Relaxed structures: amorphous SiO2/HfO2 with an oxide layer of 75% Na and 25% Ba

Each slab has the added oxide between SiO2 below and HfO2 above. Learned potentials melted, quenched and relaxed it. DFT then relaxed only its middle, for up to 12 steps.

A slab (Ba2Hf24Na6O101Si24), relaxed in r2SCAN:
157
Lattice="10.5 0 0 0 10.5 0 0 0 29" pbc="T T F"
O 3.287 2.171 5.537
O 3.533 9.895 5.481
O 1.272 0.677 5.57
O 3.229 7.18 5.831
O 9.991 2.781 5.924
O 2.45 4.68 6.048
Si 2.821 0.724 6.084
O 5.011 3.895 6.225
O 9.232 0.253 6.273
Si 0.002 1.269 6.331
O 7.404 2.807 6.381
Si 3.462 3.5 6.444
Si 3.416 8.642 6.512
Si 2.376 6.126 6.742
Si 8.826 3.444 6.852
O 0.836 6.633 6.904
O 8.62 5.064 6.951
Si 6.089 3.212 7.228
O 1.993 8.897 7.308
O 4.726 8.61 7.445
O 7.237 9.408 7.399
O 6.768 6.92 7.645
Si 8.752 9.887 7.573
O 3.221 0.674 7.69
O 9.786 8.64 7.745
Si 0.744 7.982 7.834
O 0.48 1.343 7.891
O 3.233 3.182 8.043
O 5.498 1.942 8.05
Si 7.53 5.58 8.067
Si 6.188 8.374 8.063
O 6.457 4.384 8.28
O 3.021 6.167 8.257
O 9.069 2.975 8.394
Si 3.953 1.817 8.592
O 8.807 0.345 8.892
Si 9.789 1.639 8.951
O 8.568 6.001 9.232
O 1.014 7.406 9.346
Si 1.93 6.064 9.502
O 1.006 4.716 9.673
O 5.99 8.306 9.684
O 3.871 1.646 10.152
O 10.433 2.266 10.371
Si 0.227 3.854 10.846
Si 8.529 5.922 10.833
O 2.915 6.06 10.763
Na 4.114 3.719 10.979
O 6.901 6.098 11.084
Si 6.147 7.558 11.131
O 9.295 4.538 11.205
O 9.22 7.168 11.601
Na 2.899 0.242 11.846
Na 6.298 0.499 12.006
Si 3.191 7.077 12.017
O 4.804 7.276 11.958
O 7.035 8.634 11.968
O 2.434 8.437 12.118
O 1.176 3.973 12.187
Si 8.37 8.04 12.751
Na 9.607 0.829 13.145
O 7.615 1.782 13.17
O 2.779 6.028 13.246
O 4.531 0.981 13.263
O 3.491 3.526 13.288
Si 2.156 4.487 13.421
O 9.213 9.186 13.383
O 7.77 6.892 13.729
O 8.032 4.248 13.973
O 1.16 0.746 14.097
Si 4.294 2.294 14.09
Ba 0.915 8.322 14.22
Si 7.354 2.782 14.361
O 5.678 3.023 14.616
Si 8.299 5.684 14.708
O 1.574 4.494 14.893
O 9.85 5.999 15.053
Si 2.103 0.679 15.373
O 3.322 1.873 15.382
O 2.783 9.695 15.563
Na 5.093 10.456 15.672
O 7.997 2.289 15.778
Na 10.349 2.522 15.787
Ba 4.707 5.544 15.822
O 7.306 5.71 15.953
Hf 0.716 5.526 16.549
O 1.585 7.336 16.583
O 1.351 1.022 16.786
O 1.432 3.772 17.414
O 9.558 4.482 17.388
O 4.163 7.598 17.377
O 6.562 0.213 17.455
O 4.209 3.682 17.49
Hf 2.762 8.931 17.537
O 9.129 0.328 17.657
O 3.762 0.359 17.68
O 6.717 7.499 17.693
O 9.251 7.466 17.664
Hf 7.713 1.98 17.811
Hf 2.775 2.286 17.849
O 6.95 3.872 17.836
Hf 7.871 5.731 17.957
Hf 7.799 9.135 18.113
O 1.016 5.822 18.732
O 1.1 9.194 18.763
Hf 5.169 0.323 19.147
Hf 10.495 0.449 19.097
Hf 0.103 3.94 19.092
O 1.188 2.077 19.25
Hf 5.314 3.929 19.162
Hf 5.174 7.34 19.155
Hf 10.497 7.445 19.188
O 6.335 1.992 19.306
O 9.141 2.285 19.373
O 6.435 5.695 19.391
O 3.792 9.061 19.528
O 6.396 9.191 19.532
O 3.843 2.182 19.603
O 3.978 5.661 19.61
O 9.162 5.663 19.654
O 9.155 9.197 19.66
O 5.016 0.418 21.242
O 5.017 3.915 21.243
O 5.018 7.417 21.239
O 10.268 0.408 21.257
O 10.27 3.91 21.259
O 10.269 7.412 21.26
O 2.489 0.412 21.438
O 7.742 0.421 21.449
O 2.492 3.915 21.441
O 7.743 3.918 21.448
O 2.489 7.415 21.436
O 7.745 7.42 21.448
Hf 3.609 2.165 21.724
Hf 8.86 2.168 21.744
Hf 3.608 5.667 21.724
Hf 8.86 5.668 21.744
Hf 3.608 9.165 21.721
Hf 8.86 9.171 21.742
Hf 1.027 0.411 22.837
Hf 6.268 0.42 22.831
Hf 1.029 3.912 22.838
Hf 6.27 3.919 22.831
Hf 1.028 7.413 22.838
Hf 6.27 7.42 22.828
O 4.978 2.171 23.199
O 10.237 2.162 23.212
O 4.977 5.672 23.198
O 10.232 5.66 23.217
O 4.977 9.169 23.195
O 10.232 9.168 23.215
O 2.179 2.161 23.256
O 7.42 2.171 23.266
O 2.175 5.666 23.256
O 7.417 5.67 23.261
O 2.176 9.16 23.256
O 7.417 9.171 23.262

A slab (Ba2Hf24Na6O101Si24), relaxed in r2SCAN:
157
Lattice="10.5 0 0 0 10.5 0 0 0 28" pbc="T T F"
O 6.418 1.572 5.012
O 6.151 4.342 5.038
O 4.098 6.416 5.013
O 1.29 6.825 5.057
O 8.534 3.008 5.185
O 9.166 7.465 5.157
O 7.341 9.453 5.319
O 0.769 2.7 5.584
Si 6.956 3.012 5.581
O 10.021 4.987 5.647
Si 5.498 5.743 5.645
O 6.619 6.899 5.589
O 4.811 10.078 5.577
Si 6.309 0.128 5.771
Si 10.364 6.546 5.787
Si 2.75 7.057 5.752
Si 7.791 7.989 5.872
O 2.642 0.963 6.042
Si 9.867 3.431 5.992
O 2.774 8.665 5.983
Si 3.431 10.082 6.406
Si 2.055 2.389 6.54
O 3.116 3.634 6.561
O 2.64 6.227 7.146
O 6.863 2.955 7.215
O 5.06 5.32 7.152
O 6.517 0.387 7.356
O 10.346 6.828 7.399
Si 3.524 4.917 7.505
O 8.091 8.083 7.48
O 9.66 3.035 7.567
O 3.594 10.123 8.012
O 1.585 2.335 8.098
Si 6.589 1.735 8.242
Si 9.029 7.041 8.319
O 8.13 5.674 8.493
Si 0.037 2.084 8.636
O 10.2 0.455 8.829
O 5.128 1.951 8.943
O 3.46 4.643 9.061
O 9.674 8.139 9.408
O 7.651 1.658 9.458
Si 3.174 9.721 9.528
O 1.595 9.39 9.604
Si 10.485 9.549 9.724
O 6.071 4.45 9.931
Si 7.467 5.313 9.958
O 4.018 8.425 10.006
O 10.402 2.744 10.099
Si 4.482 4.626 10.3
O 3.552 0.535 10.493
Si 4.588 1.783 10.459
O 7.1 6.743 10.57
O 8.632 4.577 10.804
Si 7.422 1.337 11.039
O 3.977 3.212 11.015
O 4.205 5.938 11.171
O 10.126 9.764 11.305
O 5.881 1.636 11.444
Si 9.596 3.384 11.357
Si 4.105 7.588 11.426
O 7.631 10.301 11.379
O 8.449 2.27 11.896
Si 6.89 7.124 12.164
O 5.509 8.02 12.167
Si 8.786 9.53 12.221
O 2.878 7.9 12.349
O 8.212 8.046 12.445
O 0.071 3.688 12.573
Na 2.523 3.346 12.893
O 6.806 5.871 13.105
Na 6.437 3.706 13.368
Na 1.607 6.487 13.398
O 9.026 10.14 13.696
O 10.379 7.337 14.22
O 4.425 3.646 14.265
Na 8.61 5.821 14.416
Ba 3.328 9.329 14.423
Ba 9.787 2.08 14.58
O 4.388 0.99 14.926
Hf 9.687 8.744 15.132
Na 4.444 5.708 15.177
Si 4.053 2.5 15.319
O 7.793 3.66 15.336
O 2.59 7.17 15.443
O 0.736 10.353 15.358
O 7.981 7.758 15.634
O 2.438 2.788 15.661
Na 6.331 0.119 16.721
O 4.976 2.659 16.782
O 5.245 8.555 16.871
Hf 6.93 3.544 17.032
O 0.085 8.528 17.044
O 0.145 2.047 17.089
O 3.11 5.158 17.062
O 0.561 5.268 17.125
O 6.004 5.479 17.116
Hf 1.21 0.103 17.246
Hf 1.873 6.982 17.174
Hf 6.894 7.449 17.248
Hf 1.839 3.536 17.46
O 7.746 1.68 17.551
O 2.589 9.174 17.588
O 2.595 1.431 17.941
O 7.765 9.211 17.986
O 8.466 3.945 18.331
O 8.469 6.787 18.406
Hf 9.366 2.059 18.602
Hf 4.446 5.336 18.596
Hf 4.306 8.75 18.611
Hf 4.355 1.998 18.714
Hf 9.829 5.367 18.711
O 3.203 6.997 18.738
Hf 9.447 8.628 18.714
O 10.429 0.083 18.929
O 5.161 0.132 19.03
O 3.163 3.666 18.999
O 5.71 3.579 19.128
O 5.677 7.172 19.145
O 0.384 3.558 19.175
O 0.419 7.092 19.199
O 4.408 1.854 20.797
O 9.658 1.854 20.8
O 4.408 5.356 20.797
O 9.658 5.355 20.799
O 4.408 8.854 20.796
O 9.658 8.852 20.799
O 1.685 1.851 20.999
O 6.937 1.853 20.995
O 1.685 5.351 20.997
O 6.937 5.353 20.994
O 1.686 8.852 20.996
O 6.936 8.854 20.993
Hf 0.575 0.1 21.284
Hf 5.825 0.104 21.281
Hf 0.573 3.601 21.285
Hf 5.824 3.604 21.28
Hf 0.573 7.101 21.284
Hf 5.824 7.103 21.279
Hf 3.161 1.851 22.384
Hf 8.41 1.852 22.384
Hf 3.161 5.35 22.384
Hf 8.411 5.352 22.384
Hf 3.162 8.85 22.383
Hf 8.409 8.852 22.383
O 2.016 0.1 22.809
O 4.458 0.103 22.753
O 7.265 0.104 22.806
O 9.707 0.102 22.757
O 2.016 3.601 22.812
O 4.456 3.603 22.752
O 7.265 3.604 22.808
O 9.706 3.604 22.758
O 2.017 7.101 22.809
O 4.457 7.104 22.755
O 7.266 7.104 22.806
O 9.707 7.103 22.759

A slab (Ba2Hf24Na6O101Si24), relaxed in r2SCAN:
157
Lattice="10.5 0 0 0 10.5 0 0 0 29" pbc="T T F"
O 5.259 4.156 5.538
O 2.559 4.74 5.469
O 4.433 6.752 5.482
O 10.474 4.151 5.806
Si 4.066 5.213 5.916
O 2.59 8.597 5.915
O 5.955 1.586 6.023
O 5.133 9.379 5.978
O 7.864 3.404 6.216
O 10.284 9.016 6.193
Si 4.122 8.143 6.322
Si 6.244 3.152 6.403
Si 1.242 4.993 6.42
O 0.971 6.608 6.452
O 7.634 10.082 6.48
Si 6.064 0.06 6.637
Si 1.165 8.214 6.623
Si 9.262 3.897 6.88
Si 8.955 9.348 7.119
O 3.843 5.244 7.515
O 9.126 5.378 7.522
O 8.441 7.936 7.693
O 5.896 3.523 7.949
O 4.256 7.725 7.92
O 1.379 4.453 7.972
O 5.434 0.229 8.136
O 9.848 2.943 8.095
O 1.408 8.662 8.156
O 6.817 6.023 8.296
O 9.446 10.3 8.333
Si 8.358 6.497 8.372
Si 3.867 6.323 8.709
Si 6.134 4.733 9.01
Si 0.545 3.571 9.069
O 1.674 2.547 9.637
O 2.614 6.721 9.628
Si 1.569 7.99 9.593
Si 5.485 0.646 9.665
O 7.118 0.936 9.721
O 4.864 5.5 9.707
O 0.136 7.338 9.723
Si 8.58 0.183 9.768
O 8.588 6.269 9.997
O 4.393 1.81 10.06
O 0.106 4.655 10.118
O 6.898 4.088 10.291
O 5.063 9.84 10.506
O 9.444 1.209 10.705
Si 2.901 2.304 10.714
Si 10.137 6.112 10.678
O 8.283 9.362 10.714
O 1.982 9.008 10.758
Na 6.511 6.646 10.9
O 2.318 1.018 11.535
O 3.137 3.455 11.774
O 9.137 3.679 11.819
Si 7.505 3.853 11.78
O 4.746 7.479 11.778
Si 4.926 9.023 11.916
Si 9.039 2.062 12.04
Si 2.199 10.008 12.019
O 0.227 6.307 12.108
O 7.352 2.248 12.273
Si 7.852 9.05 12.272
O 7.902 7.457 12.465
Ba 2.748 5.91 12.6
O 6.996 5.056 12.706
O 6.328 9.537 12.66
O 3.635 9.65 12.711
O 0.969 9.849 13.041
Na 4.696 1.536 13.099
O 9.988 1.566 13.241
O 8.797 9.812 13.32
Si 7.594 6.321 13.637
Si 10.198 0.007 13.836
Na 1.767 2.696 13.883
O 8.901 5.968 14.426
O 6.375 6.895 14.501
O 3.306 1.211 14.757
O 3.097 6.633 15.274
O 3.242 3.909 15.389
O 10.337 10.475 15.383
O 0.447 4.06 15.906
Hf 4.941 6.851 15.872
Na 2.093 9.943 15.921
O 7.58 4.087 16.08
Hf 9.279 5.192 16.249
Ba 7.182 9.973 16.156
Hf 3.635 2.166 16.372
Hf 2.068 5.181 16.41
Na 10.359 1.904 16.742
O 0.538 6.566 16.67
O 5.106 8.474 16.899
O 5.162 0.935 16.962
O 2.058 1.427 17.328
O 8.525 6.822 17.33
O 5.198 5.775 17.396
O 8.187 1.561 17.453
Hf 7.166 3.293 17.83
Hf 10.327 7.995 17.905
O 8.968 9.451 18.023
O 5.039 3.14 18.061
O 1.28 9.287 18.138
O 9.04 4.348 18.245
O 2.712 4.702 18.197
Hf 5.066 8.44 18.94
Hf 5.067 1.093 19
O 6.466 9.987 18.951
Hf 1.807 0.464 19.083
Hf 8.448 0.485 19.127
Hf 4.582 5.045 19.102
O 3.737 9.937 19.086
Hf 8.2 6.002 19.164
O 6.661 4.677 19.279
O 10.361 1.304 19.475
Na 0.872 4.451 19.478
O 3.77 6.969 19.515
O 6.891 1.911 19.634
O 10.088 6.989 19.577
O 6.706 7.296 19.633
O 3.265 1.867 19.687
O 1.542 0.52 21.258
O 5.041 0.521 21.258
O 8.544 0.52 21.259
O 1.541 5.771 21.257
O 5.042 5.771 21.257
O 8.543 5.771 21.256
O 1.541 8.298 21.449
O 1.542 3.046 21.45
O 5.042 3.046 21.453
O 8.54 3.046 21.45
O 5.042 8.297 21.452
O 8.541 8.297 21.45
Hf 3.291 1.931 21.741
Hf 6.791 1.932 21.742
Hf 10.29 1.931 21.74
Hf 3.291 7.182 21.739
Hf 6.791 7.182 21.74
Hf 10.291 7.181 21.739
Hf 1.542 4.517 22.84
Hf 5.042 4.518 22.84
Hf 8.542 4.518 22.84
Hf 1.542 9.767 22.841
Hf 5.043 9.768 22.842
Hf 8.543 9.767 22.842
O 3.292 0.561 23.216
O 6.792 0.56 23.215
O 10.293 0.562 23.216
O 3.291 5.812 23.213
O 6.793 5.811 23.213
O 10.291 5.812 23.213
O 3.292 3.37 23.266
O 6.791 3.369 23.268
O 10.291 3.37 23.263
O 3.291 8.62 23.265
O 6.792 8.619 23.267
O 10.292 8.619 23.265

A slab (Ba2Hf24Na6O101Si24), relaxed in r2SCAN:
157
Lattice="10.5 0 0 0 10.5 0 0 0 28" pbc="T T F"
O 8.712 0.802 5.027
O 0.924 1.578 5.142
O 3.571 0.845 5.194
O 3.072 6.178 5.183
O 9.361 3.34 5.269
O 2.744 3.464 5.283
O 6.132 10.405 5.425
O 8.337 8.736 5.469
Si 9.87 1.815 5.607
O 0.664 5.128 5.59
Si 2.43 1.911 5.711
O 8.807 6.131 5.679
O 4.128 8.732 5.653
Si 2.249 4.91 5.831
Si 7.721 10.218 5.771
Si 9.651 4.77 6.013
Si 4.583 10.281 5.952
Si 3.612 7.319 6.239
Si 8.448 7.494 6.509
O 4.711 6.505 7.117
O 9.931 1.533 7.21
O 7.008 7.413 7.203
O 2.352 7.602 7.249
O 2.51 1.845 7.338
O 7.852 10.403 7.383
O 2.392 4.998 7.456
O 4.439 0.126 7.555
O 9.295 4.494 7.585
O 9.434 7.773 7.787
O 7.606 2.42 7.879
O 6.715 4.896 7.967
Si 6.062 6.389 7.978
Si 8.604 1.15 8.064
Si 7.96 3.932 8.338
Si 2.115 6.365 8.288
Si 3.667 1.329 8.357
O 4.771 2.489 8.733
O 0.643 6.502 9.015
Si 10.326 7.945 9.113
O 2.859 0.44 9.394
O 0.961 9.088 9.456
O 8.896 0.967 9.634
O 3.065 6.437 9.602
O 5.97 6.628 9.573
O 8.431 4.087 9.862
Na 0.503 4.369 10.179
O 9.176 8.206 10.194
Si 2.172 9.84 10.293
Si 4.289 2.811 10.418
O 4.722 4.376 10.407
O 2.566 2.844 10.572
Si 5.577 5.651 10.821
O 3.256 8.756 10.812
Si 3.237 7.152 11.068
Si 9.23 1.37 11.179
O 0.152 2.17 11.171
O 4.768 1.783 11.48
Si 8.148 4.129 11.462
O 1.769 0.252 11.583
Si 1.716 1.939 11.692
O 6.815 5.035 11.704
O 4.647 6.637 11.717
Si 8.812 8.784 11.657
O 8.233 2.526 11.831
O 9.271 10.392 11.925
O 9.395 5.032 12.016
O 7.257 8.711 11.959
O 2.039 6.834 12.071
O 9.685 7.774 12.611
O 1.962 2.28 13.214
Si 9.619 6.228 13.164
Si 1.999 6.658 13.745
Hf 6.587 9.238 13.798
Ba 3.524 0.276 13.866
O 0.524 5.854 13.867
O 6.128 0.568 14.134
Na 5.434 5.324 14.13
O 3.13 5.657 14.21
O 8.398 6.05 14.177
O 1.821 8.113 14.443
Na 9.835 10.012 14.396
O 5.032 8.387 14.581
O 6.735 3.585 14.818
O 7.992 8.763 14.949
Na 9.027 3.826 15.122
O 8.721 1.404 15.355
Hf 6.712 1.909 15.604
Ba 2.329 3.722 15.607
Hf 8.341 6.969 15.966
O 4.586 2.019 16.168
O 0.589 10.382 16.265
O 10.128 7.625 16.353
Hf 1.431 8.558 16.496
O 3.235 9.784 16.517
Hf 4.777 8.363 16.616
O 3.186 7.117 16.68
O 8.65 5.255 16.907
O 6.425 7.074 16.863
O 10.467 3.107 17.038
Hf 9.716 1.083 17.064
O 5.762 10.093 17.214
Hf 3.958 0.867 17.607
O 7.472 2.256 17.575
O 8.61 10.201 17.89
O 2.374 1.958 18.012
O 2.034 4.871 18.11
Hf 8.565 3.821 18.348
Na 10.13 6.732 18.439
O 1.446 7.994 18.434
Na 5.49 3.432 18.557
Hf 2.906 6.603 18.627
Hf 1.087 3.254 18.82
O 4.527 8.013 18.778
Hf 6.263 6.671 18.9
Hf 6.96 10.339 18.87
O 7.138 4.926 19.047
O 5.141 1.292 19.15
O 9.961 1.866 19.108
O 4.59 5.393 19.116
O 10.106 4.762 19.242
O 7.054 8.465 19.267
O 3.177 3.264 20.772
O 8.431 3.282 20.772
O 3.182 6.753 20.778
O 8.434 6.781 20.77
O 3.176 10.276 20.781
O 8.429 10.27 20.78
O 0.454 3.275 20.974
O 5.706 3.272 20.96
O 0.461 6.775 20.971
O 5.707 6.769 20.961
O 0.455 10.272 20.986
O 5.701 10.274 20.976
Hf 4.585 1.524 21.262
Hf 9.842 1.525 21.264
Hf 4.586 5.019 21.256
Hf 9.842 5.027 21.257
Hf 4.593 8.518 21.259
Hf 9.842 8.522 21.269
Hf 1.926 3.271 22.361
Hf 7.17 3.277 22.352
Hf 1.925 6.767 22.363
Hf 7.175 6.772 22.352
Hf 1.926 10.271 22.37
Hf 7.173 10.274 22.36
O 3.216 1.524 22.738
O 8.462 1.531 22.726
O 3.215 5.01 22.732
O 8.462 5.031 22.723
O 3.217 8.514 22.726
O 8.465 8.523 22.736
O 0.775 1.525 22.794
O 6.023 1.53 22.785
O 0.772 5.025 22.79
O 6.021 5.023 22.782
O 0.777 8.517 22.8
O 6.026 8.52 22.784

A slab (Ba2Hf24Na6O101Si24), relaxed in r2SCAN:
157
Lattice="10.5 0 0 0 10.5 0 0 0 28" pbc="T T F"
O 4.519 5.859 5.02
O 4.384 8.617 5.122
O 6.736 7.377 5.159
O 4.951 3.143 5.355
O 8.844 5.83 5.497
Si 5.155 7.275 5.543
O 5.227 0.574 5.557
O 8.979 3.137 5.696
O 2.621 10.382 5.809
O 0.638 4.596 5.954
Si 4.517 4.554 6.011
Si 4.161 9.939 6.028
Si 8.043 7.101 6.094
O 8.569 0.456 6.202
Si 9.541 4.578 6.213
O 9.036 8.365 6.156
O 1.422 2.11 6.264
Si 5.426 1.963 6.372
Si 8.461 1.982 6.718
O 3.075 4.313 6.704
Si 1.598 0.597 6.845
Si 1.624 3.633 6.818
O 6.899 2.22 6.937
Si 9.264 9.726 6.992
O 0.322 10.137 7.037
O 5.689 4.797 7.118
O 5.017 7.252 7.169
O 7.51 6.721 7.591
O 4.508 1.939 7.726
O 4.37 9.854 7.668
O 9.303 4.631 7.846
Si 6.006 6.187 7.89
O 9.339 2.092 8.099
O 2.257 0.732 8.323
O 1.1 3.578 8.371
Si 3.866 0.668 8.509
O 8.564 9.489 8.46
Si 10.008 3.449 8.731
O 5.77 5.99 9.463
Si 9.127 9.294 9.975
O 4.179 0.606 10.082
O 0.014 8.399 10.101
O 9.782 3.641 10.287
O 2.747 8.867 10.372
O 5.384 8.851 10.496
O 9.441 0.219 10.673
O 8.004 8.462 10.809
Si 4.05 9.68 10.889
Si 5.401 5.638 11.027
Si 1.331 8.531 11.091
O 3.812 6.013 11.227
O 1.637 4.439 11.261
Si 6.541 8.354 11.503
Si 0.25 3.635 11.632
O 5.758 4.206 11.567
O 1.478 7.071 11.816
O 0.504 2.02 11.852
Na 9.493 6.663 11.924
O 6.309 6.784 11.876
Si 10.39 0.529 11.976
Na 4.213 2.469 12.017
Si 2.415 5.691 11.982
O 1.052 9.863 11.993
O 4.017 10.041 12.455
O 9.919 4.391 12.745
O 6.422 9.21 12.874
O 9.559 0.387 13.338
O 5.799 1.315 13.345
Ba 7.507 3.305 13.294
O 2.62 5.312 13.526
Si 5.323 10.313 13.519
O 9.523 8.091 13.678
O 2.754 2.571 13.768
Na 2.522 0.23 14.334
Si 9.643 9.524 14.415
Si 2.703 3.959 14.55
Na 10.193 5.773 14.613
Ba 7.016 7.381 14.837
O 4.739 9.919 14.957
O 7.985 4.926 15.12
O 0.576 9.872 15.139
O 8.26 9.751 15.248
Na 0.128 2.093 15.254
Na 4.981 2.034 15.406
O 1.361 4.076 15.479
O 4.057 4.12 15.451
O 2.799 0.826 16.823
O 6.185 6.005 16.891
O 9.84 5.979 16.896
O 6.244 0.71 16.954
O 9.762 0.743 16.999
O 6.29 3.425 17.03
O 2.762 8.698 17.024
O 6.279 8.671 17.005
O 9.705 3.427 17.06
Hf 8.009 4.709 17.115
O 9.75 8.699 17.143
O 2.741 5.699 17.158
Hf 0.96 9.905 17.248
Hf 4.536 9.926 17.215
Hf 4.624 4.802 17.301
Hf 8.019 10.008 17.289
Hf 0.887 4.783 17.369
Hf 6.291 2.049 18.527
Hf 9.721 2.053 18.549
Hf 2.752 7.287 18.532
Hf 6.264 7.331 18.544
Hf 9.74 7.303 18.547
Hf 2.765 1.84 18.632
O 7.997 6.173 18.624
O 1.019 0.838 18.782
O 4.514 0.828 18.778
O 7.998 0.925 18.792
O 1.17 3.383 18.844
O 4.321 3.392 18.789
O 4.546 6.199 18.829
O 0.966 6.189 18.866
O 4.522 8.71 18.931
O 7.991 3.432 18.994
O 1.039 8.687 18.968
O 7.971 8.71 18.986
O 2.758 7.559 20.639
O 6.251 7.554 20.643
O 9.75 7.555 20.64
O 2.762 2.303 20.663
O 6.254 2.3 20.665
O 9.748 2.3 20.665
O 2.758 4.829 20.849
O 2.76 10.086 20.837
O 6.263 10.084 20.84
O 9.758 10.084 20.838
O 6.254 4.827 20.859
O 9.754 4.826 20.854
Hf 1.006 3.715 21.146
Hf 1.009 8.969 21.117
Hf 4.51 8.966 21.118
Hf 8.008 8.966 21.121
Hf 4.505 3.711 21.151
Hf 8.003 3.713 21.152
Hf 2.761 1.045 22.241
Hf 6.261 1.045 22.244
Hf 9.759 1.044 22.243
Hf 2.757 6.307 22.227
Hf 6.254 6.307 22.235
Hf 9.755 6.307 22.23
O 1.008 2.34 22.616
O 4.507 2.339 22.625
O 8.003 2.341 22.626
O 1.005 7.599 22.589
O 4.503 7.599 22.596
O 8.003 7.599 22.597
O 1.008 5.159 22.664
O 4.502 5.157 22.671
O 8.006 5.16 22.669
O 1.01 10.397 22.655
O 4.512 10.395 22.655
O 8.012 10.396 22.66

A slab (Ba2Hf24Na6O101Si24), relaxed in r2SCAN:
157
Lattice="10.5 0 0 0 10.5 0 0 0 29" pbc="T T F"
O 7.79 6.24 5.486
O 4.939 6.402 5.538
O 10.41 6.859 5.476
O 6.233 4.165 5.711
O 9.533 4.225 5.816
O 0.733 9.463 5.847
O 2.525 7.428 5.861
O 2.498 0.951 6.026
Si 6.339 5.727 6.041
O 10.414 1.648 6.133
O 7.831 2.153 6.108
Si 9.263 5.832 6.069
Si 0.988 7.881 6.197
O 5.089 1.95 6.27
Si 1.001 0.464 6.474
Si 9.294 2.764 6.542
Si 6.422 2.822 6.579
Si 3.802 6.824 6.653
Si 3.625 1.691 6.938
O 2.949 3.075 7.424
O 6.349 5.993 7.648
O 4.55 7.909 7.618
O 3.467 5.588 7.686
O 9.305 6.053 7.693
O 0.857 7.606 7.799
O 1.061 4.887 8.036
O 0.977 0.293 8.08
O 7.126 8.416 8.123
O 3.947 0.714 8.171
O 9.174 3.035 8.166
O 6.599 3.22 8.166
Si 2.572 4.368 8.299
Si 0.24 6.236 8.429
Si 5.906 7.375 8.353
O 9.079 9.995 8.811
O 6.504 0.295 8.916
Si 7.905 3.385 9.143
Si 7.565 9.588 9.142
Si 0.079 10.344 9.326
Si 4.901 0.335 9.431
O 2.949 4.245 9.841
O 7.874 4.856 9.829
O 5.793 6.989 9.902
O 4.548 9.327 9.892
O 0.394 6.503 10.024
O 0.036 1.145 10.237
Na 5.046 3.438 10.246
O 0.668 9.134 10.178
O 7.889 2.406 10.466
O 4.512 1.278 10.7
O 7.402 9.004 10.685
Si 1.063 7.73 10.939
O 2.709 7.797 10.971
O 0.891 3.424 11.197
Si 6.514 7.69 11.161
Si 3.93 8.789 11.301
Si 2.383 4.117 11.405
Si 7.402 5.09 11.4
Si 0.511 1.902 11.563
O 5.923 4.71 11.743
O 7.645 6.69 11.748
O 3.428 3.04 12.007
Si 8.203 2.529 12.13
O 5.253 8.122 12.097
O 1.79 1.172 12.229
Si 3.537 1.318 12.205
O 3.537 10.025 12.23
O 8.458 4.196 12.296
O 2.176 5.402 12.253
Na 10.395 5.442 12.345
O 0.367 7.741 12.355
O 9.682 1.882 12.49
Na 8.957 8.837 12.501
O 7.081 1.969 13.055
Na 1.444 9.579 13.158
O 4.204 1.435 13.673
Ba 5.409 3.764 14.062
Na 2.152 6.144 14.304
O 7.967 8.231 14.322
O 2.706 8.22 14.631
Ba 5.32 9.765 14.562
Na 2.844 2.23 15.46
O 3.412 4.815 15.624
O 0.498 9.627 15.551
O 10.243 5.76 15.705
Hf 8.688 7.139 15.651
Si 2.064 9.146 15.711
O 7.254 5.84 15.939
O 2.974 10.482 15.858
O 4.522 1.685 17.175
O 8.919 8.473 17.203
O 1.678 3.461 17.305
O 1.947 8.636 17.311
O 8.662 3.553 17.361
Hf 10.448 4.699 17.388
O 5.067 9.209 17.372
Hf 3.325 4.904 17.506
Hf 10.486 9.887 17.528
O 5.304 4.21 17.607
Hf 7.16 4.971 17.73
Hf 3.588 0.049 17.819
O 1.533 0.632 18.122
O 9.389 0.834 18.073
O 1.418 5.899 18.183
O 9.108 5.925 18.34
O 3.813 6.682 18.487
O 6.742 6.699 18.654
O 6.807 1.372 18.926
Hf 5.21 2.507 18.916
Hf 5.3 8.077 18.937
Hf 8.515 2.313 19.009
Hf 2.009 7.581 19.016
Hf 8.546 7.723 19.047
Hf 1.835 2.402 19.06
O 0.042 8.682 19.315
O 0.006 3.432 19.414
O 3.375 3.805 19.408
O 3.604 1.278 19.467
O 7.045 3.854 19.523
O 3.472 9.037 19.512
O 7.054 9.007 19.554
O 1.75 2.552 21.137
O 5.247 2.55 21.136
O 8.748 2.551 21.138
O 1.746 7.801 21.138
O 5.249 7.801 21.14
O 8.748 7.801 21.14
O 1.752 5.077 21.33
O 5.248 5.076 21.333
O 8.749 5.074 21.336
O 1.75 10.326 21.332
O 5.251 10.326 21.332
O 8.748 10.325 21.337
Hf 0 3.962 21.621
Hf 3.499 3.962 21.621
Hf 6.998 3.963 21.621
Hf -0.001 9.212 21.624
Hf 3.499 9.213 21.622
Hf 6.999 9.212 21.626
Hf 1.75 1.299 22.72
Hf 5.25 1.297 22.72
Hf 8.749 1.297 22.721
Hf 1.751 6.546 22.72
Hf 5.249 6.547 22.722
Hf 8.75 6.547 22.722
O 0 0.149 23.147
O 3.5 0.15 23.146
O 0 2.589 23.091
O 3.499 2.59 23.093
O 6.995 2.589 23.092
O 0.002 5.397 23.146
O 3.5 5.399 23.149
O 6.997 5.4 23.146
O -0.001 7.837 23.095
O 3.495 7.84 23.092
O 6.998 7.839 23.097
O 6.998 0.15 23.151
